Relaxed structures from a DFT study of these cases:
- bis(ethylcyclopentadienyl)ruthenium adsorbed on a full inhibitor layer of acetic acid (bound by AcOH → C2H3O2* + ½ H2; 6.7 per nm²) on bare Cu(111)
- the reaction [C2H3O2]* + Ru(EtCp)2 → EtCp* + [C2H3O2]Ru(EtCp)* (Ru(EtCp)2 = bis(ethylcyclopentadienyl)ruthenium) at a full inhibitor layer of acetic acid (bound by AcOH → C2H3O2* + ½ H2; 6.7 per nm²) on bare Cu(111)
- bis(ethylcyclopentadienyl)ruthenium adsorbed on a full inhibitor layer of acetic acid (bound by AcOH → C2H3O2* + ½ H2; 6.7 per nm²), less one molecule per cell, on bare Cu(111)
- the reaction Ru(EtCp)2 → C14H17Ru* + H* (by C-H scission; Ru(EtCp)2 = bis(ethylcyclopentadienyl)ruthenium) at a full inhibitor layer of acetic acid (bound by AcOH → C2H3O2* + ½ H2; 6.7 per nm²), less one molecule per cell, on bare Cu(111)
- the reaction Ru(EtCp)2 → Ru(EtCp)* + EtCp* (Ru(EtCp)2 = bis(ethylcyclopentadienyl)ruthenium) at a full inhibitor layer of acetic acid (bound by AcOH → C2H3O2* + ½ H2; 6.7 per nm²), less one molecule per cell, on bare Cu(111)

They can include metastable forms and reference structures, such as a clean host or a free molecule. Learned potentials proposed many of the starting structures, and made any amorphous part.

A slab (C34Cu108H48O20Ru), relaxed in r2SCAN+rVV10 with the first 54 atoms held:
211
Lattice="13.0813 0 0 -6.5407 11.3288 0 0 0 30" pbc="T T F"
Cu 2.907 0 6
Cu 7.267 0 6
Cu 11.628 0 6
Cu 0.727 1.259 6
Cu 5.087 1.259 6
Cu 9.448 1.259 6
Cu -1.454 2.518 6
Cu 2.907 2.518 6
Cu 7.267 2.518 6
Cu 0.727 3.776 6
Cu 5.087 3.776 6
Cu 9.448 3.776 6
Cu -1.454 5.035 6
Cu 2.907 5.035 6
Cu 7.267 5.035 6
Cu -3.634 6.294 6
Cu 0.727 6.294 6
Cu 5.087 6.294 6
Cu -1.454 7.553 6
Cu 2.907 7.553 6
Cu 7.267 7.553 6
Cu -3.634 8.811 6
Cu 0.727 8.811 6
Cu 5.087 8.811 6
Cu -5.814 10.07 6
Cu -1.453 10.07 6
Cu 2.907 10.07 6
Cu 1.454 0 8.056
Cu 5.814 0 8.056
Cu 10.174 0 8.056
Cu -0.727 1.259 8.056
Cu 3.634 1.259 8.056
Cu 7.994 1.259 8.056
Cu 1.454 2.518 8.056
Cu 5.814 2.518 8.056
Cu 10.174 2.518 8.056
Cu -0.727 3.776 8.056
Cu 3.634 3.776 8.056
Cu 7.994 3.776 8.056
Cu -2.907 5.035 8.056
Cu 1.454 5.035 8.056
Cu 5.814 5.035 8.056
Cu -0.727 6.294 8.056
Cu 3.634 6.294 8.056
Cu 7.994 6.294 8.056
Cu -2.907 7.553 8.056
Cu 1.454 7.553 8.056
Cu 5.814 7.553 8.056
Cu -5.087 8.811 8.056
Cu -0.727 8.811 8.056
Cu 3.634 8.811 8.056
Cu -2.907 10.07 8.056
Cu 1.454 10.07 8.056
Cu 5.814 10.07 8.056
Cu -0.001 7.537 10.045
Cu 6.512 1.242 10.07
Cu 10.905 1.248 10.125
Cu 8.735 2.507 10.08
Cu 2.154 3.734 10.092
Cu 6.539 3.744 10.08
Cu -0.021 4.995 10.124
Cu 4.364 5.012 10.076
Cu 8.694 5.004 10.089
Cu -2.184 6.265 10.068
Cu 2.163 6.286 10.087
Cu 6.52 6.284 10.123
Cu 4.35 7.537 10.138
Cu 8.695 7.561 10.082
Cu -2.211 8.813 10.114
Cu 2.194 8.798 10.086
Cu -0.024 10.046 10.059
Cu 4.361 10.056 10.142
Cu -2.204 11.317 10.129
Cu 2.195 11.313 10.088
Cu 2.166 1.249 10.159
Cu -0.005 2.49 10.178
Cu 4.34 2.491 10.15
Cu 10.896 3.757 10.165
Cu 6.533 8.795 10.15
Cu -4.382 10.055 10.164
Cu 6.544 11.312 10.173
Cu 2.903 5.027 12.013
Cu 9.436 6.265 12.007
Cu -1.458 7.541 12.022
Cu 0.721 8.811 12.035
Cu 0.708 11.281 12.02
Cu 9.432 1.256 12.11
Cu 7.281 2.44 12.056
Cu 5.12 3.745 12.104
Cu 7.248 4.98 12.12
Cu 0.716 6.279 12.083
Cu -1.431 10.043 12.141
Cu 11.593 0 12.163
Cu 0.746 1.25 12.245
Cu 5.114 1.24 12.187
Cu 11.619 2.527 12.205
Cu 2.93 2.552 12.209
Cu 0.72 3.792 12.192
Cu 9.413 3.805 12.175
Cu -1.512 5.03 12.209
Cu 5.021 6.267 12.162
Cu 2.849 7.517 12.159
Cu 7.271 7.473 12.163
Cu -3.619 8.756 12.191
Cu 5.062 8.775 12.16
Cu 7.253 10.016 12.225
Cu 2.857 10.053 12.155
Cu -3.624 11.303 12.158
O -0.274 7.191 13.659
O 8.371 1.709 13.81
O 6.168 4.158 13.843
O -0.952 10.16 14.045
O 2.908 0.036 14.091
O 11.339 0.175 14.08
O 5.498 1.078 14.128
O 3.1 3.285 14.094
O 1.098 4.304 14.086
O 4.905 5.976 14.14
O 7.739 6.953 14.054
O 2.532 7.63 14.104
O -3.437 8.143 14.091
O 5.145 8.742 14.097
O 2.331 9.869 14.056
O 1.025 1.246 14.208
O 11.505 2.409 14.157
O 9.025 3.819 14.166
O -1.59 5.472 14.207
O 7.132 9.77 14.182
C -0.902 6.46 14.52
C 8.59 2.723 14.571
C 2.19 3.984 14.634
C 5.602 5.042 14.581
C 8.771 7.412 14.631
C 2.006 0.648 14.722
C 11.394 1.276 14.693
C 2.448 8.759 14.654
C 6.13 9.223 14.712
C -0.955 11.267 14.658
H 2.902 5.536 15.836
C -0.727 6.898 15.933
C 8.241 2.518 16.013
C 2.461 4.547 16.002
H 9.408 5.982 16.017
H -0.893 7.977 15.97
H 7.153 2.502 16.073
C 5.825 4.924 16.059
C 8.984 6.991 16.058
C 2.176 0.695 16.216
C 11.314 1.195 16.191
H 6.896 4.99 16.247
H 0.311 6.704 16.213
C 2.454 8.799 16.16
C 6.099 9.113 16.214
C -0.795 11.187 16.154
H 8.598 1.545 16.344
H 2.999 1.382 16.432
H 5.487 3.944 16.399
H 0.242 10.919 16.371
H 10.656 0.377 16.48
H 3.172 3.931 16.548
H 3.069 7.989 16.55
H 5.845 8.089 16.488
H 1.432 8.668 16.522
H 2.82 9.761 16.511
H -1.439 10.398 16.544
H 5.513 0.807 16.631
H 12.313 0.978 16.571
H 10.982 2.132 16.625
H 8.642 3.31 16.642
H -0.481 4.158 16.603
H 1.545 4.671 16.574
H 5.297 5.709 16.596
H -1.379 6.372 16.62
H 8.036 6.947 16.591
H -3.402 7.656 16.565
H 5.311 9.762 16.596
H -4.08 11.038 16.584
H 1.276 1.049 16.713
H 7.051 9.403 16.653
C -0.751 3.938 17.626
H -2.778 4.869 17.8
C -1.983 4.293 18.252
H 0.976 2.739 18.394
H 1.916 6.678 18.352
H -0.485 7.894 18.429
C -0.004 3.16 18.56
C 1.218 6.652 19.175
H -3.133 6.963 19.228
C -0.055 7.295 19.217
H -2.62 8.649 19.212
Ru -0.337 5.137 19.41
C -2.015 3.737 19.57
C -0.78 3.033 19.754
C -2.978 7.843 19.856
H 9.185 3.038 20.246
H -3.941 8.152 20.265
H 9.399 4.771 20.363
C 1.407 5.972 20.416
C 9.911 3.816 20.516
C -0.668 7.017 20.481
H -0.482 2.502 20.644
H 2.273 5.396 20.7
C -1.983 7.539 20.97
C 0.246 6.199 21.218
H -1.808 8.449 21.557
H -2.413 6.81 21.664
C 10.291 3.659 21.983
H 10.713 2.671 22.179
H 0.086 5.825 22.219
H -2.044 4.402 22.268
H 9.418 3.778 22.626

A slab (C34Cu108H48O20Ru), relaxed in r2SCAN+rVV10 with the first 54 atoms held:
211
Lattice="13.0813 0 0 -6.5407 11.3288 0 0 0 30" pbc="T T F"
Cu 2.907 0 6
Cu 7.267 0 6
Cu 11.628 0 6
Cu 0.727 1.259 6
Cu 5.087 1.259 6
Cu 9.448 1.259 6
Cu -1.454 2.518 6
Cu 2.907 2.518 6
Cu 7.267 2.518 6
Cu 0.727 3.776 6
Cu 5.087 3.776 6
Cu 9.448 3.776 6
Cu -1.454 5.035 6
Cu 2.907 5.035 6
Cu 7.267 5.035 6
Cu -3.634 6.294 6
Cu 0.727 6.294 6
Cu 5.087 6.294 6
Cu -1.454 7.553 6
Cu 2.907 7.553 6
Cu 7.267 7.553 6
Cu -3.634 8.811 6
Cu 0.727 8.811 6
Cu 5.087 8.811 6
Cu -5.814 10.07 6
Cu -1.453 10.07 6
Cu 2.907 10.07 6
Cu 1.454 0 8.056
Cu 5.814 0 8.056
Cu 10.174 0 8.056
Cu -0.727 1.259 8.056
Cu 3.634 1.259 8.056
Cu 7.994 1.259 8.056
Cu 1.454 2.518 8.056
Cu 5.814 2.518 8.056
Cu 10.174 2.518 8.056
Cu -0.727 3.776 8.056
Cu 3.634 3.776 8.056
Cu 7.994 3.776 8.056
Cu -2.907 5.035 8.056
Cu 1.454 5.035 8.056
Cu 5.814 5.035 8.056
Cu -0.727 6.294 8.056
Cu 3.634 6.294 8.056
Cu 7.994 6.294 8.056
Cu -2.907 7.553 8.056
Cu 1.454 7.553 8.056
Cu 5.814 7.553 8.056
Cu -5.087 8.811 8.056
Cu -0.727 8.811 8.056
Cu 3.634 8.811 8.056
Cu -2.907 10.07 8.056
Cu 1.454 10.07 8.056
Cu 5.814 10.07 8.056
Cu 6.509 1.245 10.066
Cu 10.904 1.248 10.127
Cu 4.337 2.491 10.148
Cu 8.735 2.509 10.081
Cu 2.152 3.73 10.089
Cu 6.54 3.746 10.078
Cu -0.022 4.999 10.124
Cu 4.365 5.011 10.075
Cu 8.696 5.007 10.088
Cu -2.178 6.27 10.069
Cu 2.161 6.276 10.08
Cu 6.521 6.284 10.121
Cu 4.352 7.535 10.132
Cu 0.008 7.551 10.063
Cu 8.697 7.561 10.081
Cu -2.212 8.813 10.116
Cu 2.189 8.79 10.086
Cu 6.535 8.795 10.148
Cu -0.023 10.042 10.071
Cu 4.364 10.056 10.131
Cu -2.206 11.315 10.132
Cu 2.193 11.316 10.079
Cu 2.167 1.246 10.159
Cu -0.008 2.491 10.173
Cu 10.896 3.761 10.165
Cu -4.384 10.055 10.171
Cu 6.539 11.311 10.174
Cu 2.905 5.011 12.01
Cu 9.444 6.268 12.005
Cu -1.449 7.549 12.027
Cu 0.705 11.305 12.01
Cu 9.424 1.254 12.115
Cu 7.279 2.448 12.057
Cu 5.12 3.741 12.1
Cu 7.251 4.982 12.12
Cu 0.718 6.278 12.083
Cu 2.863 7.484 12.135
Cu 0.745 8.836 12.094
Cu -1.435 10.045 12.147
Cu 2.882 10.054 12.115
Cu 0.735 1.245 12.227
Cu 5.109 1.238 12.182
Cu 2.928 2.547 12.209
Cu 11.612 2.525 12.199
Cu 0.717 3.789 12.185
Cu 9.413 3.806 12.17
Cu -1.51 5.032 12.218
Cu 5.03 6.259 12.162
Cu 7.269 7.473 12.157
Cu -3.624 8.754 12.197
Cu 5.056 8.773 12.15
Cu 7.243 10.016 12.232
Cu -3.632 11.299 12.172
Cu 5.04 11.325 12.176
O -0.261 7.181 13.663
O 8.394 1.701 13.835
O 6.168 4.137 13.84
O 1.983 9.667 13.894
O 7.706 6.946 14.049
O 2.88 0.06 14.112
O 11.256 0.175 14.103
O 5.5 1.073 14.117
O 11.502 2.405 14.149
O 3.087 3.275 14.105
O 1.09 4.302 14.076
O 4.916 5.962 14.141
O 2.563 7.514 14.109
O -3.457 8.115 14.092
O 5.098 8.757 14.089
O -1.044 10.152 14.067
O 0.985 1.255 14.184
O 9.026 3.825 14.154
O -1.586 5.475 14.229
O 7.096 9.766 14.189
C -0.9 6.465 14.531
C 8.611 2.727 14.577
C 2.169 3.967 14.639
C 5.596 5.016 14.581
C 8.746 7.384 14.626
C 2.331 8.647 14.584
C 1.976 0.69 14.719
C 11.378 1.282 14.701
C 6.093 9.211 14.711
C -0.995 11.266 14.662
H 2.872 5.479 15.899
C -0.743 6.952 15.932
H -0.966 8.022 15.925
C 8.293 2.542 16.03
C 2.408 4.496 16.027
H 9.426 5.944 15.981
C 8.966 6.937 16.044
H 7.206 2.515 16.112
C 5.786 4.868 16.06
C 2.437 8.857 16.066
C 2.124 0.785 16.214
C 11.378 1.231 16.203
H 0.305 6.827 16.215
C 6.073 9.061 16.209
H 2.964 9.794 16.248
C -0.823 11.209 16.157
H 6.852 4.922 16.275
H 3.134 1.124 16.445
H 8.666 1.579 16.371
H 5.432 3.884 16.369
H 0.213 10.933 16.369
H 12.394 0.994 16.524
H 2.962 8.029 16.537
H 5.69 8.073 16.466
H 1.434 8.949 16.489
H 10.72 0.438 16.557
H 5.509 0.844 16.617
H 1.395 1.472 16.637
H 11.097 2.186 16.633
H 8.698 3.349 16.637
H 3.089 3.853 16.581
H 1.475 4.625 16.57
H 5.252 5.646 16.601
H -1.37 6.425 16.642
H 8.018 6.85 16.57
H -3.444 7.615 16.566
H 7.064 9.211 16.632
H 5.393 9.805 16.627
H -1.475 10.44 16.573
H -4.545 11.12 16.647
H -0.612 4.275 16.784
C -0.889 4.06 17.807
H -2.803 5.193 18.041
H -0.403 8.482 18.039
H 1.679 6.892 18.3
H 0.712 2.657 18.5
C -2.066 4.529 18.467
C -0.21 3.18 18.701
H -2.628 9.316 18.728
H -2.599 7.546 18.852
C -0.665 8.476 19.099
C 1.218 6.69 19.255
C -2.179 8.47 19.254
H -0.262 9.41 19.512
Ru -0.298 5.153 19.605
H 8.6 5.498 19.723
C -2.122 3.946 19.774
C 0.041 7.332 19.755
C -0.969 3.109 19.908
H 2.564 5.14 20.151
C 1.69 5.767 20.235
H -2.475 8.54 20.302
H 9.162 3.227 20.629
C 9.078 5.375 20.698
H -0.722 2.522 20.781
C 9.854 4.067 20.775
H -3.336 6.224 20.849
C -0.214 6.787 21.055
C 0.802 5.828 21.352
H 8.294 5.408 21.456
H -1.019 7.073 21.714
H 10.274 3.942 21.777
H 0.889 5.256 22.263

A slab (C34Cu108H48O20Ru), relaxed in r2SCAN+rVV10 with the first 54 atoms held:
211
Lattice="13.0813 0 0 -6.5407 11.3288 0 0 0 30" pbc="T T F"
Cu 2.907 0 6
Cu 7.267 0 6
Cu 11.628 0 6
Cu 0.727 1.259 6
Cu 5.087 1.259 6
Cu 9.448 1.259 6
Cu -1.454 2.518 6
Cu 2.907 2.518 6
Cu 7.267 2.518 6
Cu 0.727 3.776 6
Cu 5.087 3.776 6
Cu 9.448 3.776 6
Cu -1.454 5.035 6
Cu 2.907 5.035 6
Cu 7.267 5.035 6
Cu -3.634 6.294 6
Cu 0.727 6.294 6
Cu 5.087 6.294 6
Cu -1.454 7.553 6
Cu 2.907 7.553 6
Cu 7.267 7.553 6
Cu -3.634 8.811 6
Cu 0.727 8.811 6
Cu 5.087 8.811 6
Cu -5.814 10.07 6
Cu -1.453 10.07 6
Cu 2.907 10.07 6
Cu 1.454 0 8.056
Cu 5.814 0 8.056
Cu 10.174 0 8.056
Cu -0.727 1.259 8.056
Cu 3.634 1.259 8.056
Cu 7.994 1.259 8.056
Cu 1.454 2.518 8.056
Cu 5.814 2.518 8.056
Cu 10.174 2.518 8.056
Cu -0.727 3.776 8.056
Cu 3.634 3.776 8.056
Cu 7.994 3.776 8.056
Cu -2.907 5.035 8.056
Cu 1.454 5.035 8.056
Cu 5.814 5.035 8.056
Cu -0.727 6.294 8.056
Cu 3.634 6.294 8.056
Cu 7.994 6.294 8.056
Cu -2.907 7.553 8.056
Cu 1.454 7.553 8.056
Cu 5.814 7.553 8.056
Cu -5.087 8.811 8.056
Cu -0.727 8.811 8.056
Cu 3.634 8.811 8.056
Cu -2.907 10.07 8.056
Cu 1.454 10.07 8.056
Cu 5.814 10.07 8.056
Cu 6.523 1.215 10.073
Cu 10.892 1.241 10.148
Cu 4.352 2.493 10.137
Cu 8.743 2.506 10.082
Cu 2.169 3.732 10.082
Cu 6.547 3.757 10.064
Cu 10.902 3.753 10.14
Cu 0.004 5.013 10.098
Cu 4.36 5.009 10.07
Cu 8.715 5.029 10.122
Cu -2.189 6.284 10.084
Cu 2.162 6.288 10.068
Cu 6.504 6.279 10.123
Cu 4.337 7.547 10.119
Cu 8.681 7.534 10.084
Cu 0.011 7.552 10.09
Cu -2.179 8.799 10.088
Cu 2.16 8.82 10.099
Cu 6.53 8.792 10.146
Cu 0.002 10.026 10.064
Cu -4.403 10.069 10.115
Cu 4.351 10.062 10.148
Cu -2.199 11.317 10.11
Cu 2.182 11.318 10.121
Cu 2.168 1.246 10.167
Cu 0.001 2.481 10.168
Cu 6.531 11.311 10.196
Cu 7.262 2.456 12.005
Cu 2.897 5.024 12.013
Cu -3.626 8.785 12.049
Cu 0.747 3.771 12.144
Cu 5.131 3.757 12.095
Cu -1.459 5.017 12.096
Cu 7.243 4.985 12.121
Cu -3.618 6.309 12.107
Cu 0.744 6.3 12.086
Cu 4.991 6.268 12.146
Cu 2.819 7.547 12.074
Cu -1.431 7.594 12.068
Cu 5.048 8.767 12.139
Cu -1.449 10.015 12.079
Cu 2.861 10.05 12.149
Cu 0.703 11.226 12.054
Cu -3.609 11.275 12.143
Cu 11.596 0.001 12.204
Cu 5.1 1.262 12.164
Cu 9.379 1.26 12.178
Cu -1.453 2.523 12.184
Cu 2.947 2.544 12.2
Cu 9.427 3.796 12.162
Cu 7.244 7.451 12.176
Cu 7.264 9.971 12.242
Cu 0.773 1.213 12.276
O -0.795 6.39 13.631
O -0.328 10.397 13.708
O 5.981 4.131 13.931
O 2.156 7.613 13.905
O -3.505 6.803 14.041
O 8.648 1.601 14.069
O 11.616 2.437 14.146
O 9.005 3.818 14.128
O 1.092 4.154 14.058
O 4.592 5.88 14.096
O 5.084 8.701 14.075
O 2.467 9.837 14.059
O -3.562 11.168 14.092
O 11.434 0.202 14.159
O 5.501 1.15 14.156
O 3.07 3.097 14.166
O 7.345 6.828 14.169
O 7.112 9.648 14.224
O 1.122 1.091 14.274
C 5.945 0.04 14.505
C 2.297 8.696 14.548
C 5.31 4.984 14.596
C 2.092 0.45 14.748
C 11.511 1.322 14.721
C 8.676 2.722 14.655
C 2.096 3.705 14.678
C 8.49 6.847 14.681
C 6.057 9.169 14.716
C -1.013 6.442 14.885
H -2.327 4.791 15.054
H -0.663 4.438 15.429
O -0.837 7.524 15.517
C -1.445 5.189 15.56
C -0.27 11.111 15.946
C 2.289 8.557 16.05
H 0.816 11.188 16.04
H 7.145 2.681 16.09
C 8.235 2.742 16.096
C 5.408 4.894 16.095
C 2.272 0.399 16.248
C 11.469 1.326 16.23
C 2.098 3.958 16.168
C 8.624 6.948 16.182
C 5.911 9.143 16.218
H -0.551 10.085 16.196
H 2.141 5.039 16.33
H 3.064 7.833 16.311
H 5.178 3.875 16.409
H 6.439 5.107 16.382
H -3.818 7.808 16.403
H 1.321 8.159 16.362
H 3.248 0.827 16.489
H 5.647 8.131 16.531
H 2.483 9.51 16.541
H 5.084 9.802 16.483
H 5.785 0.506 16.599
H 10.684 0.654 16.577
H 12.425 0.948 16.597
H 8.625 1.876 16.629
H 11.304 2.334 16.609
H 1.16 3.587 16.588
H 8.54 3.665 16.588
H -1.668 5.369 16.61
H 4.735 5.602 16.573
H 9.131 6.053 16.551
H -4.267 10.679 16.554
H 2.939 3.476 16.659
H 7.661 7.066 16.672
H 6.82 9.473 16.717
H 1.491 0.941 16.776
Cu -1.149 7.939 17.288
H -2.379 9.502 17.68
H -0.011 5.548 17.929
H -1.807 3.908 18.372
H 1.994 7.268 18.408
H -0.067 10.551 18.649
H -2.8 5.327 18.708
H -3.946 7.335 18.745
C -1.915 9.267 18.652
H -5.022 9.609 18.828
C 0.229 5.973 18.892
C -2.395 4.41 19.141
C 1.314 6.874 19.147
C -0.789 9.983 19.215
H 9.851 3.756 19.394
H 7.029 8.367 19.538
C -3.928 7.928 19.661
C -5.109 8.902 19.655
Ru -0.558 7.852 19.754
C -2.627 8.652 19.759
C -0.43 5.678 20.126
C -1.552 4.718 20.369
C 1.334 7.142 20.544
H -4.02 7.226 20.496
H -5.149 9.476 20.583
C -0.821 9.828 20.625
H -1.122 3.786 20.756
C -1.95 9.016 20.957
C 0.257 6.417 21.144
H 2.031 7.788 21.055
H -2.181 5.115 21.172
H -0.111 10.247 21.322
H -2.244 8.717 21.952
H 0 6.413 22.193

A slab (C34Cu108H48O20Ru), relaxed in r2SCAN+rVV10 with the first 54 atoms held:
211
Lattice="13.0813 0 0 -6.5407 11.3288 0 0 0 30" pbc="T T F"
Cu 2.907 0 6
Cu 7.267 0 6
Cu 11.628 0 6
Cu 0.727 1.259 6
Cu 5.087 1.259 6
Cu 9.448 1.259 6
Cu -1.454 2.518 6
Cu 2.907 2.518 6
Cu 7.267 2.518 6
Cu 0.727 3.776 6
Cu 5.087 3.776 6
Cu 9.448 3.776 6
Cu -1.454 5.035 6
Cu 2.907 5.035 6
Cu 7.267 5.035 6
Cu -3.634 6.294 6
Cu 0.727 6.294 6
Cu 5.087 6.294 6
Cu -1.454 7.553 6
Cu 2.907 7.553 6
Cu 7.267 7.553 6
Cu -3.634 8.811 6
Cu 0.727 8.811 6
Cu 5.087 8.811 6
Cu -5.814 10.07 6
Cu -1.453 10.07 6
Cu 2.907 10.07 6
Cu 1.454 0 8.056
Cu 5.814 0 8.056
Cu 10.174 0 8.056
Cu -0.727 1.259 8.056
Cu 3.634 1.259 8.056
Cu 7.994 1.259 8.056
Cu 1.454 2.518 8.056
Cu 5.814 2.518 8.056
Cu 10.174 2.518 8.056
Cu -0.727 3.776 8.056
Cu 3.634 3.776 8.056
Cu 7.994 3.776 8.056
Cu -2.907 5.035 8.056
Cu 1.454 5.035 8.056
Cu 5.814 5.035 8.056
Cu -0.727 6.294 8.056
Cu 3.634 6.294 8.056
Cu 7.994 6.294 8.056
Cu -2.907 7.553 8.056
Cu 1.454 7.553 8.056
Cu 5.814 7.553 8.056
Cu -5.087 8.811 8.056
Cu -0.727 8.811 8.056
Cu 3.634 8.811 8.056
Cu -2.907 10.07 8.056
Cu 1.454 10.07 8.056
Cu 5.814 10.07 8.056
Cu 8.688 7.525 10.042
Cu 6.528 1.221 10.083
Cu 10.91 1.245 10.128
Cu 4.348 2.487 10.139
Cu 8.742 2.513 10.075
Cu 2.165 3.741 10.088
Cu 6.552 3.738 10.083
Cu 10.903 3.761 10.147
Cu -0.018 5.024 10.127
Cu 4.356 5.014 10.088
Cu 8.707 5.024 10.135
Cu -2.199 6.29 10.125
Cu 2.146 6.292 10.093
Cu 6.508 6.267 10.122
Cu 4.337 7.536 10.136
Cu -0.005 7.556 10.1
Cu -2.158 8.798 10.078
Cu 2.159 8.795 10.1
Cu 6.523 8.804 10.115
Cu 0.014 10.033 10.07
Cu -4.404 10.083 10.081
Cu 4.356 10.059 10.138
Cu -2.191 11.315 10.11
Cu 2.193 11.311 10.076
Cu 2.17 1.254 10.169
Cu 0.008 2.498 10.171
Cu 6.534 11.322 10.19
Cu 2.894 5.04 12.031
Cu -3.641 8.779 11.958
Cu 0.734 11.225 12.037
Cu 9.445 1.242 12.095
Cu 7.286 2.431 12.051
Cu 5.116 3.736 12.087
Cu 9.408 6.326 12.143
Cu 0.691 6.351 12.114
Cu 2.847 7.53 12.117
Cu 7.252 7.511 12.091
Cu 5.061 8.778 12.146
Cu -1.386 10.047 12.08
Cu 2.869 10.039 12.095
Cu -3.607 11.273 12.135
Cu 5.126 1.231 12.172
Cu -1.437 2.513 12.179
Cu 2.95 2.545 12.207
Cu 0.74 3.806 12.154
Cu 9.418 3.794 12.159
Cu -1.517 5.043 12.159
Cu 7.22 4.984 12.152
Cu 5.043 6.274 12.19
Cu -1.479 7.603 12.153
Cu 7.268 9.993 12.204
Cu 5.066 11.316 12.208
Cu 0.777 1.223 12.277
O 8.333 1.647 13.788
O -0.298 7.126 13.789
O 6.196 4.156 13.886
O 8.48 6.643 13.943
O 2.25 9.923 13.928
O 1.124 4.223 14.049
O 2.46 7.685 14.006
Cu -2.592 9.176 14.026
O 11.624 2.404 14.123
O 9.081 3.725 14.14
O -1.588 5.331 14.132
O 5.13 8.709 14.087
O 7.226 9.49 14.148
O -0.849 10.236 14.076
O -3.588 11.181 14.105
O 11.38 0.174 14.159
O 5.475 1.139 14.16
O 3.027 3.038 14.176
O 4.88 5.94 14.172
O 1.06 1.025 14.287
C 8.612 2.647 14.548
C -0.837 6.236 14.548
C 2.292 8.813 14.535
C 5.448 4.913 14.601
C 5.638 0.032 14.704
C 11.492 1.3 14.714
C 2.05 3.65 14.691
C 6.18 9.032 14.693
C 2.011 0.381 14.78
C 9.007 6.955 15.049
O -3.292 7.926 15.249
C 8.298 2.456 16.001
H 4.896 3.462 16.021
C 5.234 4.499 16.03
H 7.905 5.404 16.016
C -0.539 6.34 16.01
C 2.111 8.859 16.027
H 7.212 2.496 16.1
H 0.534 6.487 16.132
C 11.481 1.329 16.22
C 1.939 3.719 16.193
C 8.717 6.087 16.239
H 1.04 8.897 16.236
C 6.178 8.855 16.188
C -0.705 11.281 16.193
C 2.14 0.215 16.266
H 8.624 1.468 16.321
H 9.618 5.498 16.428
H -1.054 7.213 16.419
H 5.611 7.961 16.447
H 2.573 9.759 16.431
H 0.365 11.17 16.378
H 0.934 3.401 16.475
H 2.059 4.755 16.514
H 4.497 5.139 16.508
H -0.865 5.443 16.533
H 2.537 7.971 16.492
H -4.308 10.481 16.495
H 10.818 0.56 16.615
H 3.065 0.701 16.582
H -0.588 1.108 16.559
H 11.199 2.314 16.587
H 8.755 3.229 16.614
H 6.171 4.544 16.585
H 7.19 8.801 16.585
H 5.673 9.717 16.63
H -1.203 10.402 16.605
H 5.487 0.858 16.685
H 2.684 3.1 16.682
H 1.305 0.642 16.814
H 8.506 6.694 17.119
H -2.893 8.564 17.463
H 0.657 7.673 18.108
C -2.981 8.799 18.515
H -2.537 10.99 18.598
H -0.414 5.421 19.082
C 0.527 7.983 19.131
C -2.805 10.083 19.118
H 1.009 10.17 19.072
H -3.545 6.829 19.421
C -3.335 7.88 19.551
C 0.713 9.303 19.642
Ru -1.357 8.694 19.973
C -0.072 5.644 20.097
H 4.054 1.408 20.237
H 0.895 5.137 20.21
C 0.145 7.12 20.207
C -3.044 9.97 20.525
C -3.37 8.6 20.785
H 5.423 0.58 20.977
H -1.21 4.011 20.956
H -2.022 5.584 21.03
C 0.45 9.265 21.046
C -1.057 5.08 21.113
C 4.401 0.921 21.15
C 0.102 7.923 21.393
C -3.038 11.079 21.529
H 2.475 0.111 21.66
H 0.518 10.097 21.73
H -3.613 8.189 21.754
H 4.414 1.674 21.939
H -0.697 5.215 22.134
H -0.149 7.576 22.384
H -2.734 10.672 22.497
